Relaxed surfaces of CaCo7Si3 (I4/mmm)

Miller indices refer to the conventional cell with roughly a = 3.9 Å, c = 36.2 Å. A slab's termination, or an adsorbate's site, needn't be the most stable one. Unless it was free, the lattice is the bulk crystal's, which may come from another functional.

A (112) slab (8 Ca, 56 Co and 24 Si atoms, net moment 1 μB), relaxed in r2SCAN with the first 34 atoms held:
88
Lattice="5.5455 0 0 0 18.3696 0 0 0 25.988" pbc="T T F"
Co 1.386 5.246 11.007
Co 4.159 5.246 11.007
Si 2.773 14.499 11.017
Co 1.386 7.929 11.417
Co 4.159 7.929 11.417
Co 0 17.114 11.417
Co 2.773 17.114 11.417
Si 2.773 1.36 11.816
Co 1.386 10.612 11.826
Co 4.159 10.612 11.826
Ca 0 2.598 12.005
Si 2.773 3.835 12.194
Si 0 6.295 12.57
Co 2.773 6.379 12.582
Co 1.386 15.537 12.578
Co 4.159 15.537 12.578
Co 0 9.061 12.992
Si 2.773 9.145 13.005
Co 1.386 18.272 12.996
Co 4.159 18.272 12.996
Si 0 11.605 13.38
Ca 2.773 12.842 13.569
Co 1.386 4.828 13.748
Co 4.159 4.828 13.748
Si 0 14.08 13.758
Co 1.386 7.511 14.158
Co 4.159 7.511 14.158
Co 0 16.695 14.158
Co 2.773 16.695 14.158
Si 0 0.941 14.557
Co 1.386 10.194 14.567
Co 4.159 10.194 14.567
Ca 2.773 2.179 14.746
Si 0 3.416 14.935
Co 0 10.144 7.488
Si 2.773 9.91 7.699
Si 0 12.517 7.99
Ca 2.773 13.716 8.049
Co 1.486 5.791 8.306
Co 4.06 5.791 8.306
Si 0 15.012 8.311
Co 0 17.542 8.583
Co 1.342 8.345 8.691
Co 4.204 8.345 8.691
Co 2.773 17.528 8.708
Si 0 1.649 9.082
Co 1.395 11.106 9.088
Co 4.151 11.106 9.088
Ca 2.773 3.003 9.195
Si 0 4.272 9.342
Co 0 6.786 9.781
Co 1.411 15.983 9.808
Co 4.135 15.983 9.808
Si 2.773 6.791 9.89
Co 1.409 0.302 10.222
Co 4.136 0.302 10.222
Co 2.773 9.46 10.202
Si 0 9.582 10.239
Si 2.773 12.027 10.65
Ca 0 13.281 10.872
Si 2.773 5.881 15.325
Co 1.405 15.055 15.307
Co 4.141 15.055 15.307
Co 0 5.997 15.357
Si 0 8.661 15.678
Co 2.773 8.648 15.788
Co 1.406 17.932 15.758
Co 4.139 17.932 15.758
Si 2.773 11.126 16.213
Ca 0 12.36 16.365
Co 1.374 4.386 16.478
Co 4.171 4.386 16.478
Si 2.773 13.579 16.558
Co 0 16.302 16.743
Co 2.773 16.299 16.806
Co 1.426 7.11 16.882
Co 4.12 7.11 16.882
Co 1.286 9.63 17.278
Co 4.259 9.63 17.278
Si 2.773 0.609 17.414
Ca 0 1.834 17.577
Si 2.773 3.033 17.598
Si 0 5.562 17.886
Co 1.343 14.864 17.978
Co 4.203 14.864 17.978
Co 2.773 5.36 18.085
Co 1.334 17.318 18.353
Co 4.211 17.318 18.353
